Relaxed structures: Fd-3m TiW(111) [bcc (111)] on P-3m1 CaMg2Sb2(0001)

7 cells of TiW(111) on 7 of CaMg2Sb2(0001), with [1-32] along [5-4-10]; the film is strained by +3.8% and +3.8% in the plane and −3.8% along its normal. The learned potential PET-MAD placed the film on the substrate, for up to three pairs of terminations. DFT then relaxed up to 6 Å on each side of the interface, with the rest of the substrate held and the rest of the film rigid, and the same atoms of each slab alone.

The interface (21 Ca, 42 Mg, 42 Sb, 56 Ti and 56 W atoms), relaxed in r2SCAN+rVV10:
217
Lattice="-2.3259 12.0857 0 -9.3036 -8.0572 0 0 0 48" pbc="T T F"
Mg -9.306 -2.681 6.579
Mg -4.655 -2.681 6.579
Mg -6.981 1.347 6.579
Mg -2.329 1.347 6.579
Mg -9.306 5.376 6.579
Mg -4.655 5.376 6.579
Mg -2.329 9.404 6.579
Sb -9.305 -5.368 7.173
Sb -6.979 -1.34 7.173
Sb -2.327 -1.34 7.173
Sb -9.305 2.689 7.173
Sb -4.653 2.689 7.173
Sb -6.979 6.717 7.173
Sb -2.327 6.717 7.173
Ca -9.3 -8.055 9.13
Ca -6.974 -4.027 9.13
Ca -9.3 0.002 9.13
Ca -4.648 0.002 9.13
Ca -6.974 4.031 9.13
Ca -2.322 4.031 9.13
Ca -4.648 8.059 9.13
Sb -9.304 -2.686 10.956
Sb -4.652 -2.686 10.956
Sb -6.978 1.343 10.956
Sb -2.326 1.343 10.956
Sb -9.304 5.371 10.956
Sb -4.652 5.371 10.956
Sb -2.326 9.4 10.956
Mg -9.304 -5.371 11.884
Mg -6.978 -1.343 11.884
Mg -2.326 -1.343 11.884
Mg -9.304 2.686 11.884
Mg -4.652 2.686 11.884
Mg -6.978 6.714 11.884
Mg -2.326 6.714 11.884
Mg -9.304 -2.686 13.862
Mg -4.652 -2.686 13.862
Mg -6.978 1.343 13.862
Mg -2.326 1.343 13.862
Mg -9.304 5.371 13.862
Mg -4.652 5.371 13.862
Mg -2.326 9.4 13.862
Sb -9.304 -5.371 14.789
Sb -6.978 -1.343 14.789
Sb -2.326 -1.343 14.789
Sb -9.304 2.686 14.789
Sb -4.652 2.686 14.789
Sb -6.978 6.714 14.789
Sb -2.326 6.714 14.789
Ca -6.978 -4.029 16.642
Ca -9.304 0 16.642
Ca -4.652 0 16.642
Ca 0 0 16.642
Ca -6.978 4.029 16.642
Ca -2.326 4.029 16.642
Ca -4.652 8.057 16.642
Sb -9.304 -2.686 18.494
Sb -4.652 -2.686 18.494
Sb -6.978 1.343 18.494
Sb -2.326 1.343 18.494
Sb -9.304 5.371 18.494
Sb -4.652 5.371 18.494
Sb -2.326 9.4 18.494
Mg -9.304 -5.371 19.422
Mg -6.978 -1.343 19.422
Mg -2.326 -1.343 19.422
Mg -9.304 2.686 19.422
Mg -4.652 2.686 19.422
Mg -6.978 6.714 19.422
Mg -2.326 6.714 19.422
Mg -9.304 -2.686 21.4
Mg -4.652 -2.686 21.4
Mg -6.978 1.343 21.4
Mg -2.326 1.343 21.4
Mg -9.304 5.371 21.4
Mg -4.652 5.371 21.4
Mg -2.326 9.4 21.4
Sb -6.953 -1.355 22.33
Sb -2.327 -1.318 22.331
Sb -4.673 2.669 22.33
Sb -2.326 6.713 22.254
Sb -9.254 -5.389 22.36
Sb -9.314 2.735 22.36
Sb -7.016 6.679 22.359
Ca -9.307 0.055 23.984
Ca -2.273 3.999 23.986
Ca -4.7 8.02 23.986
Ca -6.873 -4.019 24.292
Ca -4.651 -0.005 24.26
Ca -0.064 0.078 24.293
Ca -7.016 3.927 24.289
Sb -9.223 -2.535 25.712
Sb -4.558 5.217 25.712
Sb -2.497 9.382 25.714
Sb -4.416 -2.646 26.197
Sb -7.051 1.108 26.193
Sb -2.484 1.511 26.195
Mg -2.326 6.701 26.533
Mg -6.832 -1.792 27.139
Mg -2.022 -1.008 27.138
Mg -5.104 2.768 27.138
Sb -9.303 5.375 27.294
Mg -9.615 0.689 27.365
Mg -1.543 3.933 27.369
Mg -5.1 7.421 27.368
Ti -4.656 -0.012 28.189
Ti -5.474 -4.367 28.369
Ti -0.46 1.437 28.368
Ti -8.013 2.885 28.369
Ti -9.18 -2.006 28.527
Ti -4.116 4.906 28.522
Ti -2.979 9.153 28.52
W -3.619 -2.457 29.17
W -7.291 0.312 29.169
W -3.052 2.108 29.167
W -8.07 -4.369 29.259
W -10.807 3.235 29.268
W -6.714 5.115 29.264
W -2.333 6.701 29.406
W -6.378 -2.109 29.998
W -1.972 -0.454 30.001
W -5.605 2.533 30.002
W -9.907 0.759 30.096
W -1.356 4.154 30.096
W -9.298 5.359 30.139
W -5.014 7.142 30.096
Ti -4.656 -0.011 30.852
Ti -5.337 -4.574 30.985
Ti -8.959 -1.74 31.042
Ti -0.36 1.679 30.985
Ti -8.261 2.864 30.984
Ti -3.994 4.581 31.043
Ti -3.329 9.213 31.04
Ti -7.984 -4.239 31.833
Ti -3.668 -2.466 31.81
Ti -7.272 0.367 31.811
Ti -3.015 2.072 31.81
Ti -10.954 3.251 31.835
Ti -6.648 4.989 31.835
Ti -2.326 6.71 31.96
W -6.311 -2.123 32.68
W -1.999 -0.393 32.68
W -9.949 0.767 32.736
W -5.65 2.479 32.682
W -1.334 4.184 32.736
W -9.307 5.36 32.736
W -5.004 7.102 32.735
W -8.971 -1.737 33.615
W -4.652 -0.011 33.615
W -0.332 1.716 33.615
W -8.307 2.867 33.615
W -3.987 4.593 33.615
W -7.642 7.471 33.615
W -3.323 9.198 33.615
Ti -7.975 -4.231 34.489
Ti -3.656 -2.505 34.489
Ti -7.311 0.373 34.489
Ti -2.991 2.1 34.489
Ti -10.966 3.251 34.489
Ti -6.646 4.977 34.489
Ti -2.327 6.704 34.489
Ti -6.314 -2.121 35.38
Ti -1.995 -0.394 35.38
Ti -9.969 0.757 35.38
Ti -5.65 2.483 35.38
Ti -1.33 4.21 35.38
Ti -9.305 5.361 35.38
Ti -4.985 7.088 35.38
W -8.971 -1.737 36.255
W -4.651 -0.01 36.255
W -0.332 1.716 36.255
W -8.306 2.867 36.255
W -3.987 4.594 36.255
W -7.642 7.471 36.255
W -3.322 9.198 36.255
W -7.975 -4.231 37.138
W -3.655 -2.505 37.138
W -7.31 0.373 37.138
W -2.991 2.099 37.138
W -10.965 3.25 37.138
W -6.646 4.977 37.138
W -2.326 6.704 37.138
Ti -6.314 -2.12 37.99
Ti -1.995 -0.394 37.99
Ti -9.969 0.757 37.99
Ti -5.65 2.484 37.99
Ti -1.33 4.21 37.99
Ti -9.305 5.362 37.99
Ti -4.985 7.088 37.99
Ti -8.974 -1.736 38.91
Ti -4.655 -0.009 38.91
Ti -0.335 1.718 38.91
Ti -8.31 2.869 38.91
Ti -3.99 4.595 38.91
Ti -7.645 7.473 38.91
Ti -3.325 9.199 38.91
W -7.973 -4.229 39.827
W -3.654 -2.502 39.827
W -7.309 0.375 39.827
W -2.989 2.102 39.827
W -10.964 3.253 39.827
W -6.644 4.979 39.827
W -2.325 6.706 39.827
W -6.308 -2.12 40.486
W -1.989 -0.393 40.486
W -9.963 0.758 40.486
W -5.644 2.484 40.486
W -1.324 4.211 40.486
W -9.299 5.362 40.486
W -4.979 7.088 40.486
Ti -5.324 -4.612 41.435
Ti -8.979 -1.735 41.435
Ti -4.66 -0.008 41.435
Ti -0.34 1.718 41.435
Ti -8.315 2.869 41.435
Ti -3.995 4.596 41.435
Ti -3.331 9.2 41.435

The strained slab of Fd-3m TiW(111) [bcc (111)] alone (56 Ti and 56 W atoms), relaxed in r2SCAN+rVV10:
112
Lattice="-2.3259 12.0857 0 -9.3036 -8.0572 0 0 0 26.88" pbc="T T F"
Ti -9.63 -6.357 6.977
Ti -8.947 -1.761 6.979
Ti -4.637 -0.02 6.978
Ti -8.278 2.848 6.977
Ti -3.98 4.582 6.979
Ti -7.619 7.476 6.977
Ti -3.298 9.196 6.978
W -7.962 -4.252 7.93
W -3.641 -2.522 7.93
W -7.298 0.354 7.93
W -2.979 2.082 7.93
W -10.949 3.233 7.931
W -6.635 4.961 7.931
W -2.313 6.686 7.932
W -6.304 -2.138 8.566
W -1.984 -0.41 8.566
W -9.958 0.74 8.567
W -5.64 2.467 8.566
W -1.321 4.192 8.567
W -9.294 5.344 8.567
W -4.975 7.072 8.567
Ti -9.628 -6.358 9.443
Ti -8.967 -1.754 9.444
Ti -4.645 -0.028 9.444
Ti -8.301 2.851 9.443
Ti -3.98 4.578 9.444
Ti -7.636 7.453 9.443
Ti -3.315 9.179 9.443
Ti -7.968 -4.244 10.378
Ti -3.648 -2.519 10.377
Ti -7.304 0.359 10.377
Ti -2.984 2.085 10.377
Ti -10.959 3.236 10.378
Ti -6.638 4.962 10.378
Ti -2.32 6.689 10.377
W -6.31 -2.135 11.23
W -1.991 -0.408 11.23
W -9.965 0.743 11.23
W -5.646 2.469 11.23
W -1.327 4.196 11.23
W -9.301 5.347 11.231
W -4.982 7.074 11.23
W -8.969 -1.749 12.122
W -4.649 -0.023 12.122
W -0.329 1.704 12.122
W -8.304 2.855 12.122
W -3.984 4.581 12.122
W -7.64 7.459 12.122
W -3.32 9.185 12.122
Ti -7.973 -4.243 12.997
Ti -3.653 -2.517 12.997
Ti -7.308 0.361 12.997
Ti -2.988 2.087 12.997
Ti -10.963 3.238 12.997
Ti -6.643 4.965 12.997
Ti -2.324 6.691 12.997
Ti -6.312 -2.133 13.887
Ti -1.992 -0.406 13.887
Ti -9.967 0.745 13.887
Ti -5.647 2.471 13.887
Ti -1.328 4.198 13.887
Ti -9.302 5.349 13.887
Ti -4.982 7.075 13.887
W -8.968 -1.749 14.763
W -4.649 -0.023 14.763
W -0.329 1.704 14.763
W -8.303 2.855 14.763
W -3.984 4.581 14.763
W -7.639 7.459 14.763
W -3.32 9.185 14.763
W -7.972 -4.243 15.646
W -3.653 -2.517 15.646
W -7.308 0.361 15.646
W -2.988 2.087 15.646
W -10.963 3.238 15.646
W -6.643 4.965 15.646
W -2.324 6.691 15.646
Ti -6.311 -2.132 16.498
Ti -1.992 -0.406 16.498
Ti -9.966 0.745 16.498
Ti -5.647 2.472 16.498
Ti -1.327 4.198 16.498
Ti -9.302 5.349 16.498
Ti -4.982 7.076 16.498
Ti -8.971 -1.748 17.417
Ti -4.652 -0.021 17.417
Ti -0.332 1.705 17.417
Ti -8.307 2.856 17.417
Ti -3.987 4.583 17.417
Ti -7.642 7.46 17.417
Ti -3.323 9.187 17.417
W -7.971 -4.241 18.335
W -3.651 -2.515 18.335
W -7.306 0.363 18.335
W -2.986 2.089 18.335
W -10.961 3.241 18.335
W -6.641 4.967 18.335
W -2.322 6.694 18.335
W -6.305 -2.132 18.993
W -1.986 -0.405 18.993
W -9.96 0.746 18.993
W -5.641 2.472 18.993
W -1.321 4.199 18.993
W -9.296 5.35 18.993
W -4.976 7.076 18.993
Ti -8.977 -1.747 19.942
Ti -4.657 -0.021 19.942
Ti -0.338 1.706 19.942
Ti -8.312 2.857 19.942
Ti -3.993 4.584 19.942
Ti -7.647 7.461 19.942
Ti -3.328 9.188 19.942

The interface (21 Ca, 42 Mg, 42 Sb, 56 Ti and 56 W atoms), relaxed in r2SCAN+rVV10:
217
Lattice="-2.3259 12.0857 0 -9.3036 -8.0572 0 0 0 48" pbc="T T F"
Mg -9.306 -2.681 6.657
Mg -4.655 -2.681 6.657
Mg -6.981 1.347 6.657
Mg -2.329 1.347 6.657
Mg -9.306 5.376 6.657
Mg -4.655 5.376 6.657
Mg -2.329 9.404 6.657
Sb -9.305 -5.368 7.251
Sb -6.979 -1.34 7.251
Sb -2.327 -1.34 7.251
Sb -9.305 2.689 7.251
Sb -4.653 2.689 7.251
Sb -6.979 6.717 7.251
Sb -2.327 6.717 7.251
Ca -9.3 -8.055 9.208
Ca -6.974 -4.027 9.208
Ca -9.3 0.002 9.208
Ca -4.648 0.002 9.208
Ca -6.974 4.031 9.208
Ca -2.322 4.031 9.208
Ca -4.648 8.059 9.208
Sb -9.304 -2.686 11.035
Sb -4.652 -2.686 11.035
Sb -6.978 1.343 11.035
Sb -2.326 1.343 11.035
Sb -9.304 5.371 11.035
Sb -4.652 5.371 11.035
Sb -2.326 9.4 11.035
Mg -9.304 -5.371 11.962
Mg -6.978 -1.343 11.962
Mg -2.326 -1.343 11.962
Mg -9.304 2.686 11.962
Mg -4.652 2.686 11.962
Mg -6.978 6.714 11.962
Mg -2.326 6.714 11.962
Mg -9.304 -2.686 13.94
Mg -4.652 -2.686 13.94
Mg -6.978 1.343 13.94
Mg -2.326 1.343 13.94
Mg -9.304 5.371 13.94
Mg -4.652 5.371 13.94
Mg -2.326 9.4 13.94
Sb -9.304 -5.371 14.867
Sb -6.978 -1.343 14.867
Sb -2.326 -1.343 14.867
Sb -9.304 2.686 14.867
Sb -4.652 2.686 14.867
Sb -6.978 6.714 14.867
Sb -2.326 6.714 14.867
Ca -6.978 -4.029 16.72
Ca -9.304 0 16.72
Ca -4.652 0 16.72
Ca 0 0 16.72
Ca -6.978 4.029 16.72
Ca -2.326 4.029 16.72
Ca -4.652 8.057 16.72
Sb -9.304 -2.686 18.573
Sb -4.652 -2.686 18.573
Sb -6.978 1.343 18.573
Sb -2.326 1.343 18.573
Sb -9.304 5.371 18.573
Sb -4.652 5.371 18.573
Sb -2.326 9.4 18.573
Mg -9.304 -5.371 19.5
Mg -6.978 -1.343 19.5
Mg -2.326 -1.343 19.5
Mg -9.304 2.686 19.5
Mg -4.652 2.686 19.5
Mg -6.978 6.714 19.5
Mg -2.326 6.714 19.5
Mg -9.304 -2.686 21.478
Mg -4.652 -2.686 21.478
Mg -6.978 1.343 21.478
Mg -2.326 1.343 21.478
Mg -9.304 5.371 21.478
Mg -4.652 5.371 21.478
Mg -2.326 9.4 21.478
Sb -6.976 6.713 22.343
Sb -9.334 -5.406 22.439
Sb -6.974 -1.317 22.402
Sb -2.338 -1.299 22.439
Sb -9.327 2.674 22.403
Sb -4.606 2.676 22.44
Sb -2.302 6.699 22.402
Ca -7.008 -4.044 24.075
Ca -6.951 4.004 24.078
Ca -4.639 8.091 24.072
Ca -9.298 -0.002 24.311
Ca -4.717 0.101 24.375
Ca -2.194 4.036 24.379
Ca -2.377 11.973 24.383
Sb -4.779 -2.666 25.817
Sb -9.256 5.239 25.831
Sb -4.544 5.479 25.824
Sb -9.024 -2.615 26.231
Sb -7.167 1.531 26.232
Sb -2.381 9.134 26.23
Mg -6.963 6.71 26.622
Mg -6.654 -0.978 27.222
Mg -9.768 2.765 27.236
Mg -2.14 6.263 27.234
Sb -2.309 1.345 27.355
Mg -6.185 3.923 27.449
Mg -4.934 8.763 27.445
Mg -7.412 -4.634 27.454
Ti -9.265 -0.001 28.29
Ti -5.151 1.389 28.438
Ti -0.837 3.772 28.44
Ti -3.265 10.939 28.441
Ti -5.28 -2.96 28.622
Ti -8.69 4.941 28.627
Ti -4.558 6.087 28.63
Ti -9.06 -6.934 29.174
Ti -8.303 -2.471 29.224
Ti -3.774 -0.747 29.199
Ti -7.642 2.093 29.224
Ti -3.399 3.649 29.177
Ti -2.614 8.435 29.225
Ti -6.973 6.729 29.624
W -6.601 -0.427 30.073
W -10.273 2.54 30.077
W -1.706 5.928 30.078
W -7.379 -4.939 30.195
W -2.313 1.343 30.213
W -5.978 4.126 30.193
W -5.215 8.859 30.191
W -9.296 -0.004 30.917
W -4.971 1.706 31.03
W -0.664 3.451 31.029
W -3.629 10.938 31.03
W -5.649 -2.875 31.091
W -8.627 4.578 31.091
W -4.289 6.332 31.091
Ti -8.963 -7.119 31.917
Ti -8.33 -2.484 31.904
Ti -3.984 -0.769 31.916
Ti -7.629 2.063 31.904
Ti -3.299 3.83 31.915
Ti -2.619 8.448 31.906
Ti -6.963 6.703 32.053
Ti -7.326 -5.005 32.816
Ti -6.641 -0.384 32.757
Ti -2.313 1.334 32.832
Ti -10.295 2.472 32.752
Ti -5.947 4.187 32.818
Ti -1.635 5.938 32.758
Ti -5.301 8.843 32.813
W -9.959 -4.617 33.676
W -5.639 -2.89 33.676
W -9.294 -0.012 33.676
W -4.975 1.714 33.676
W -8.63 4.592 33.676
W -4.31 6.318 33.676
W -3.645 10.922 33.676
W -8.962 -7.11 34.556
W -8.298 -2.506 34.556
W -3.978 -0.78 34.556
W -7.633 2.098 34.556
W -3.314 3.824 34.556
W -6.969 6.702 34.556
W -2.649 8.428 34.556
Ti -7.302 -5 35.43
Ti -6.637 -0.396 35.43
Ti -2.318 1.33 35.43
Ti -10.292 2.481 35.43
Ti -5.973 4.208 35.43
Ti -1.653 5.934 35.43
Ti -5.308 8.812 35.43
Ti -9.96 -4.616 36.321
Ti -5.641 -2.89 36.321
Ti -9.296 -0.012 36.321
Ti -4.976 1.714 36.321
Ti -8.631 4.592 36.321
Ti -4.312 6.318 36.321
Ti -3.647 10.922 36.321
W -8.962 -7.11 37.198
W -8.298 -2.506 37.198
W -3.978 -0.78 37.198
W -7.633 2.098 37.198
W -3.314 3.825 37.198
W -6.969 6.702 37.198
W -2.649 8.429 37.198
W -7.301 -5 38.069
W -6.636 -0.396 38.069
W -2.317 1.331 38.069
W -10.291 2.482 38.069
W -5.972 4.208 38.069
W -1.652 5.935 38.069
W -5.307 8.812 38.069
Ti -9.961 -4.615 38.942
Ti -5.641 -2.888 38.942
Ti -9.296 -0.011 38.942
Ti -4.976 1.716 38.942
Ti -8.632 4.593 38.942
Ti -4.312 6.32 38.942
Ti -3.647 10.924 38.942
Ti -8.962 -7.107 39.967
Ti -8.297 -2.503 39.967
Ti -3.978 -0.777 39.967
Ti -7.633 2.101 39.967
Ti -3.313 3.827 39.967
Ti -6.968 6.705 39.967
Ti -2.649 8.431 39.967
W -7.299 -4.998 40.629
W -6.635 -0.394 40.629
W -2.315 1.333 40.629
W -10.29 2.484 40.629
W -5.97 4.21 40.629
W -1.651 5.937 40.629
W -5.306 8.814 40.629
W -5.646 -2.893 41.346
W -9.301 -0.016 41.346
W -4.981 1.711 41.346
W -0.662 3.437 41.346
W -8.636 4.588 41.346
W -4.317 6.315 41.346
W -3.652 10.919 41.346

The strained slab of Fd-3m TiW(111) [bcc (111)] alone (56 Ti and 56 W atoms), relaxed in r2SCAN+rVV10:
112
Lattice="-2.3259 12.0857 0 -9.3036 -8.0572 0 0 0 25.92" pbc="T T F"
Ti -9.937 -4.598 6.557
Ti -5.618 -2.872 6.557
Ti -9.273 0.006 6.557
Ti -4.953 1.732 6.557
Ti -8.608 4.61 6.557
Ti -4.289 6.336 6.557
Ti -3.624 10.94 6.557
Ti -8.938 -7.089 7.493
Ti -8.273 -2.485 7.493
Ti -3.954 -0.758 7.493
Ti -7.609 2.119 7.493
Ti -3.289 3.846 7.493
Ti -6.944 6.723 7.493
Ti -2.625 8.45 7.493
W -7.282 -4.98 8.148
W -6.617 -0.376 8.148
W -2.298 1.35 8.148
W -10.272 2.501 8.148
W -5.953 4.228 8.148
W -1.633 5.955 8.148
W -5.288 8.832 8.148
W -9.943 -4.604 9.031
W -5.624 -2.878 9.031
W -9.279 0 9.031
W -4.959 1.726 9.031
W -8.614 4.604 9.031
W -4.295 6.331 9.031
W -3.63 10.935 9.031
Ti -8.951 -7.1 9.995
Ti -8.286 -2.496 9.995
Ti -3.967 -0.769 9.995
Ti -7.622 2.108 9.995
Ti -3.302 3.835 9.995
Ti -6.957 6.713 9.995
Ti -2.638 8.439 9.995
Ti -7.284 -4.992 10.797
Ti -6.62 -0.388 10.797
Ti -2.3 1.339 10.797
Ti -10.275 2.49 10.797
Ti -5.955 4.216 10.797
Ti -1.636 5.943 10.797
Ti -5.291 8.82 10.797
W -9.944 -4.617 11.704
W -5.624 -2.89 11.704
W -9.279 -0.013 11.704
W -4.96 1.714 11.704
W -8.615 4.592 11.704
W -4.295 6.318 11.704
W -3.631 10.922 11.704
W -8.947 -7.111 12.584
W -8.283 -2.506 12.584
W -3.963 -0.78 12.584
W -7.618 2.098 12.584
W -3.299 3.824 12.584
W -6.954 6.702 12.584
W -2.634 8.428 12.584
Ti -7.287 -5 13.458
Ti -6.622 -0.396 13.458
Ti -2.303 1.33 13.458
Ti -10.277 2.481 13.458
Ti -5.958 4.208 13.458
Ti -1.638 5.934 13.458
Ti -5.293 8.812 13.458
Ti -9.946 -4.616 14.349
Ti -5.626 -2.89 14.349
Ti -9.281 -0.012 14.349
Ti -4.962 1.714 14.349
Ti -8.617 4.592 14.349
Ti -4.297 6.318 14.349
Ti -3.632 10.922 14.349
W -8.947 -7.11 15.226
W -8.283 -2.506 15.226
W -3.964 -0.78 15.226
W -7.619 2.098 15.226
W -3.299 3.825 15.226
W -6.954 6.702 15.226
W -2.634 8.429 15.226
W -7.286 -5 16.097
W -6.622 -0.396 16.097
W -2.302 1.331 16.097
W -10.277 2.482 16.097
W -5.957 4.208 16.097
W -1.638 5.935 16.097
W -5.293 8.812 16.097
Ti -9.946 -4.615 16.97
Ti -5.626 -2.888 16.97
Ti -9.281 -0.011 16.97
Ti -4.962 1.716 16.97
Ti -8.617 4.593 16.97
Ti -4.297 6.32 16.97
Ti -3.633 10.924 16.97
Ti -8.947 -7.107 17.995
Ti -8.283 -2.504 17.995
Ti -3.963 -0.777 17.995
Ti -7.618 2.101 17.995
Ti -3.298 3.827 17.995
Ti -6.953 6.705 17.995
Ti -2.634 8.431 17.995
W -7.285 -4.998 18.657
W -6.62 -0.394 18.657
W -2.301 1.333 18.657
W -10.275 2.484 18.657
W -5.955 4.21 18.657
W -1.636 5.937 18.657
W -5.291 8.814 18.657
W -9.951 -4.62 19.374
W -5.631 -2.893 19.374
W -9.286 -0.016 19.374
W -4.967 1.711 19.374
W -8.622 4.588 19.374
W -4.302 6.315 19.374
W -3.638 10.919 19.374

The interface (21 Ca, 42 Mg, 42 Sb, 56 Ti and 56 W atoms), relaxed in r2SCAN+rVV10:
217
Lattice="-2.3259 12.0857 0 -9.3036 -8.0572 0 0 0 48" pbc="T T F"
Mg -9.306 -2.681 6.652
Mg -4.655 -2.681 6.652
Mg -6.981 1.347 6.652
Mg -2.329 1.347 6.652
Mg -9.306 5.376 6.652
Mg -4.655 5.376 6.652
Mg -2.329 9.404 6.652
Sb -9.305 -5.368 7.246
Sb -6.979 -1.34 7.246
Sb -2.327 -1.34 7.246
Sb -9.305 2.689 7.246
Sb -4.653 2.689 7.246
Sb -6.979 6.717 7.246
Sb -2.327 6.717 7.246
Ca -9.3 -8.055 9.203
Ca -6.974 -4.027 9.203
Ca -9.3 0.002 9.203
Ca -4.648 0.002 9.203
Ca -6.974 4.031 9.203
Ca -2.322 4.031 9.203
Ca -4.648 8.059 9.203
Sb -9.304 -2.686 11.03
Sb -4.652 -2.686 11.03
Sb -6.978 1.343 11.03
Sb -2.326 1.343 11.03
Sb -9.304 5.371 11.03
Sb -4.652 5.371 11.03
Sb -2.326 9.4 11.03
Mg -9.304 -5.371 11.957
Mg -6.978 -1.343 11.957
Mg -2.326 -1.343 11.957
Mg -9.304 2.686 11.957
Mg -4.652 2.686 11.957
Mg -6.978 6.714 11.957
Mg -2.326 6.714 11.957
Mg -9.304 -2.686 13.935
Mg -4.652 -2.686 13.935
Mg -6.978 1.343 13.935
Mg -2.326 1.343 13.935
Mg -9.304 5.371 13.935
Mg -4.652 5.371 13.935
Mg -2.326 9.4 13.935
Sb -9.304 -5.371 14.863
Sb -6.978 -1.343 14.863
Sb -2.326 -1.343 14.863
Sb -9.304 2.686 14.863
Sb -4.652 2.686 14.863
Sb -6.978 6.714 14.863
Sb -2.326 6.714 14.863
Ca -6.978 -4.029 16.715
Ca -9.304 0 16.715
Ca -4.652 0 16.715
Ca 0 0 16.715
Ca -6.978 4.029 16.715
Ca -2.326 4.029 16.715
Ca -4.652 8.057 16.715
Sb -9.304 -2.686 18.568
Sb -4.652 -2.686 18.568
Sb -6.978 1.343 18.568
Sb -2.326 1.343 18.568
Sb -9.304 5.371 18.568
Sb -4.652 5.371 18.568
Sb -2.326 9.4 18.568
Mg -9.304 -5.371 19.495
Mg -6.978 -1.343 19.495
Mg -2.326 -1.343 19.495
Mg -9.304 2.686 19.495
Mg -4.652 2.686 19.495
Mg -6.978 6.714 19.495
Mg -2.326 6.714 19.495
Mg -9.304 -2.686 21.473
Mg -4.652 -2.686 21.473
Mg -6.978 1.343 21.473
Mg -2.326 1.343 21.473
Mg -9.304 5.371 21.473
Mg -4.652 5.371 21.473
Mg -2.326 9.4 21.473
Sb -2.327 -1.343 22.33
Sb -9.319 -5.313 22.43
Sb -7.023 -1.387 22.429
Sb -9.278 2.665 22.403
Sb -4.648 2.717 22.404
Sb -7.008 6.7 22.403
Sb -2.267 6.695 22.429
Ca -9.29 -7.984 23.993
Ca -4.728 -0.026 23.995
Ca -4.595 8.002 23.991
Ca -6.981 4.022 24.344
Ca -7.136 -4.09 24.481
Ca -9.184 -0.099 24.465
Ca -2.303 4.181 24.473
Sb -4.53 -2.886 25.723
Sb -2.555 1.324 25.729
Sb -2.235 9.598 25.723
Sb -6.766 1.352 26.233
Sb -9.399 5.162 26.234
Sb -4.78 5.541 26.229
Mg -2.336 -1.35 26.506
Mg -9.152 2.242 27.12
Mg -4.378 3.029 27.119
Mg -7.424 6.771 27.112
Sb -9.317 -2.703 27.155
Mg -5.136 -0.698 27.329
Mg -0.358 0.728 27.326
Mg -3.838 7.98 27.326
W -6.996 4.016 28.275
W -8.136 -5.171 28.465
W -7.763 -0.446 28.469
W -2.737 5.574 28.465
W -4.076 -3.208 28.555
W -3.066 1.077 28.554
W -2.194 10.152 28.556
W -6.687 -2.969 29.13
W -10.395 -0.288 29.13
W -5.982 1.559 29.136
W -1.55 3.218 29.127
W -9.61 4.372 29.136
W -5.359 6.105 29.134
W -2.337 -1.356 29.314
Ti -8.729 1.881 29.932
Ti -4.26 3.568 29.931
Ti -7.955 6.589 29.928
Ti -9.311 -2.697 30.004
Ti -5.011 -0.919 30.032
Ti -0.611 0.748 30.031
Ti -3.7 8.185 30.033
Ti -6.98 4.01 30.808
Ti -8.258 -5.197 30.948
Ti -7.673 -0.543 30.947
Ti -2.692 5.691 30.946
Ti -4.011 -3.458 31.041
Ti -3.309 1.144 31.041
Ti -2.005 10.326 31.042
W -6.667 -3.054 31.808
W -10.332 -0.237 31.806
W -5.993 1.552 31.784
W -1.633 3.243 31.806
W -9.612 4.385 31.786
W -5.351 6.1 31.785
W -2.334 -1.358 31.92
W -9.307 -2.702 32.667
W -5.006 -0.97 32.691
W -0.656 0.767 32.694
W -8.642 1.903 32.656
W -4.323 3.626 32.656
W -7.976 6.505 32.655
W -3.655 8.214 32.691
Ti -8.307 -5.2 33.561
Ti -7.643 -0.596 33.561
Ti -3.323 1.131 33.561
Ti -6.978 4.008 33.561
Ti -2.659 5.735 33.561
Ti -6.314 8.612 33.561
Ti -1.994 10.339 33.561
Ti -6.647 -3.089 34.452
Ti -2.327 -1.363 34.452
Ti -10.302 -0.212 34.452
Ti -5.982 1.515 34.452
Ti -1.663 3.241 34.452
Ti -9.637 4.392 34.452
Ti -5.317 6.119 34.452
W -9.303 -2.706 35.327
W -4.984 -0.979 35.327
W -0.664 0.747 35.327
W -8.639 1.898 35.327
W -4.319 3.625 35.327
W -7.974 6.502 35.327
W -3.654 8.229 35.327
W -8.307 -5.2 36.207
W -7.642 -0.596 36.207
W -3.323 1.131 36.207
W -6.978 4.008 36.207
W -2.658 5.735 36.207
W -6.313 8.612 36.207
W -1.993 10.339 36.207
Ti -6.646 -3.088 37.089
Ti -2.327 -1.362 37.089
Ti -10.302 -0.211 37.089
Ti -5.982 1.516 37.089
Ti -1.662 3.242 37.089
Ti -9.637 4.393 37.089
Ti -5.317 6.12 37.089
Ti -9.303 -2.703 37.944
Ti -4.984 -0.977 37.944
Ti -0.664 0.75 37.944
Ti -8.639 1.901 37.944
Ti -4.319 3.627 37.944
Ti -7.974 6.505 37.944
Ti -3.655 8.232 37.944
W -8.307 -5.196 38.872
W -7.643 -0.592 38.872
W -3.323 1.134 38.872
W -6.978 4.012 38.872
W -2.658 5.738 38.872
W -6.313 8.616 38.872
W -1.994 10.342 38.872
W -6.646 -3.083 39.792
W -2.327 -1.356 39.792
W -10.301 -0.206 39.792
W -5.982 1.521 39.792
W -1.662 3.248 39.792
W -9.637 4.399 39.792
W -5.317 6.125 39.792
Ti -9.307 -2.697 40.483
Ti -4.988 -0.971 40.483
Ti -0.668 0.756 40.483
Ti -8.643 1.907 40.483
Ti -4.323 3.633 40.483
Ti -7.978 6.511 40.483
Ti -3.659 8.237 40.483
Ti -8.312 -5.193 41.365
Ti -7.648 -0.589 41.365
Ti -3.328 1.137 41.365
Ti -6.983 4.015 41.365
Ti -2.664 5.742 41.365
Ti -6.319 8.619 41.365
Ti -1.999 10.346 41.365
